Relaxed surfaces of SrLiP (P63/mmc)

Miller indices refer to the conventional cell with roughly a = 4.4 Å, c = 8.1 Å. A slab's termination, or an adsorbate's site, needn't be the most stable one. Unless it was free, the lattice is the bulk crystal's, which may come from another functional.

A (10-11) slab (20 Li, 20 P and 20 Sr atoms), relaxed in r2SCAN:
60
Lattice="8.7454 0 0 2.1863 8.8965 0 0 0 32.5333" pbc="T T F"
Sr 8.796 3.757 8.03
Li 2.281 1.159 8.111
Li 6.425 1.368 8.117
P 8.732 0.899 8.989
P 4.366 0.873 9.21
Li 4.359 3.737 9.203
Sr 4.398 7.117 9.513
Sr 8.731 7.381 9.473
P 2.119 5.026 9.642
P 6.644 4.979 9.599
Li 8.747 4.562 10.968
Sr 2.233 2.154 11.176
Sr 6.512 2.163 11.204
Li 2.198 8.677 11.367
Li 6.552 8.673 11.47
P 8.76 8.029 12.49
P 4.36 8.08 12.521
Sr 2.322 5.655 12.772
Sr 6.42 5.657 12.772
P 8.744 3.35 13.147
P 4.374 3.265 13.215
Li 2.183 2.759 14.306
Li 6.563 2.842 14.349
Sr 8.712 0.414 14.546
Sr 4.405 0.425 14.616
Li 8.748 6.835 14.717
Li 4.368 7.016 14.848
P 6.549 6.404 15.926
P 2.192 6.445 15.95
Sr 4.349 4.067 16.26
Sr 8.769 4.054 16.273
P 2.18 1.677 16.583
P 6.569 1.718 16.607
Li 8.751 1.106 17.685
Li 4.37 1.287 17.817
Sr 8.713 7.696 17.917
Sr 4.406 7.707 17.988
Li 6.555 5.279 18.185
Li 2.189 5.363 18.227
P 8.744 4.856 19.318
P 4.374 4.771 19.387
Sr 2.05 2.467 19.761
Sr 6.698 2.464 19.762
P 0.013 0.042 20.012
P 4.358 0.092 20.043
Li 8.753 8.345 21.064
Li 4.361 8.341 21.166
Sr 6.606 5.959 21.329
Sr 2.139 5.968 21.357
Li 4.371 3.56 21.565
P 2.254 3.095 22.891
P 6.474 3.142 22.935
Sr 8.72 1.004 23.02
Sr 4.387 0.74 23.06
Li 8.759 4.385 23.331
P 8.752 7.249 23.324
P 4.386 7.222 23.544
Li 6.693 6.754 24.417
Li 2.092 6.962 24.423
Sr 4.322 4.364 24.503

A (10-11) slab (10 Li, 10 P and 10 Sr atoms), relaxed in r2SCAN with the first 15 atoms held:
30
Lattice="4.3727 0 0 2.1863 8.8965 0 0 0 32.2478" pbc="T T F"
P 4.373 8.031 12.554
Sr 2.186 5.673 12.84
P 4.373 3.314 13.126
Li 2.186 2.777 14.268
Sr 4.373 0.418 14.553
Li 4.373 6.957 14.839
P 2.186 6.419 15.981
Sr 4.373 4.061 16.267
P 2.186 1.702 16.552
Li 4.373 1.165 17.694
Sr 4.373 7.703 17.98
Li 2.186 5.345 18.266
P 4.373 4.807 19.408
Sr 2.186 2.449 19.693
P 4.373 0.09 19.979
Li 2.186 1.001 7.828
Sr 4.373 3.605 7.881
P 4.373 0.766 9.077
Sr 4.373 7.281 9.53
P 2.186 4.943 9.646
Li 4.373 4.413 10.909
Sr 2.186 2.042 11.132
Li 2.186 8.629 11.451
Li 4.373 8.334 21.121
Sr 2.186 5.896 21.39
P 2.186 3.071 22.877
Sr 4.373 0.858 23.081
P 4.373 7.159 23.346
Li 4.372 4.361 23.389
Li 2.186 6.559 24.451

A (10-10) slab (8 Li, 8 P and 8 Sr atoms), relaxed in r2SCAN:
24
Lattice="4.3727 0 0 0 8.0503 0 0 0 30.5474" pbc="T T F"
Sr 0 4.631 8.368
P 2.186 6.496 8.759
Li 0 7.733 8.87
Li 2.186 1.267 8.985
P 0 1.99 10.042
Sr 2.186 3.838 11.487
Sr 2.186 7.639 11.562
Li 0 1.807 12.658
P 0 5.754 12.834
P 2.186 1.773 13.923
Li 2.186 5.712 14.105
Sr 0 3.753 15.297
Sr 0 7.778 15.251
Li 2.186 1.687 16.443
P 2.186 5.798 16.625
P 0 1.729 17.713
Li 0 5.832 17.89
Sr 2.186 3.613 18.985
Sr 2.186 7.863 19.06
P 0 6.015 20.506
Li 2.186 5.292 21.562
Li 0 3.708 21.677
P 2.186 2.471 21.789
Sr 0 0.605 22.179

A (10-12) slab (10 Li, 10 P and 10 Sr atoms), relaxed in r2SCAN:
30
Lattice="4.3727 0 0 0 11.053 0 0 0 27.3518" pbc="T T F"
Li 2.186 0.25 7.568
P 0 6.118 7.999
Sr 2.186 8.174 8.01
Sr 0 3.034 8.395
P 0 10.879 8.48
Li 2.186 5.262 8.625
Li 0 8.955 10.278
P 2.186 3.452 10.458
Sr 2.186 0.278 10.854
Sr 0 5.896 10.984
P 2.186 8.236 11.373
Li 0 2.63 11.454
P 0 0.938 13.22
Li 2.186 6.516 13.271
Sr 2.186 3.268 13.676
Sr 0 8.795 13.676
Li 2.186 0.021 14.081
P 0 5.599 14.132
Li 0 3.907 15.898
P 2.186 9.354 15.979
Sr 0 0.641 16.368
Sr 2.186 6.259 16.498
P 2.186 3.085 16.894
Li 0 8.635 17.074
Li 2.186 1.275 18.726
P 0 6.711 18.871
Sr 0 3.503 18.957
Sr 2.186 9.416 19.342
P 0 0.419 19.353
Li 2.186 6.287 19.783

A (11-20) slab (10 Li, 10 P and 10 Sr atoms), relaxed in r2SCAN:
30
Lattice="7.5737 0 0 0 8.0503 0 0 0 24.1454" pbc="T T F"
Li 3.762 0.036 6.7
Li 3.762 4.061 6.7
P 5.143 2.049 7.575
P 2.381 6.074 7.575
Sr 7.549 0.036 7.855
Sr 7.549 4.061 7.855
Sr 3.762 0.036 9.8
Sr 3.762 4.061 9.8
P 1.183 2.049 9.856
Li 6.241 2.049 9.894
Li 1.283 6.074 9.894
P 6.342 6.074 9.856
Sr 7.549 0.036 12.039
Li 2.477 2.049 12.039
P 4.972 2.049 12.039
Sr 7.549 4.061 12.039
P 2.552 6.074 12.039
Li 5.048 6.074 12.039
P 1.183 2.049 14.222
Li 6.241 2.049 14.183
Li 1.283 6.074 14.183
P 6.342 6.074 14.222
Sr 3.762 0.036 14.278
Sr 3.762 4.061 14.278
Sr 7.549 0.036 16.223
Sr 7.549 4.061 16.223
P 5.143 2.049 16.503
P 2.381 6.074 16.503
Li 3.762 0.036 17.378
Li 3.762 4.061 17.378
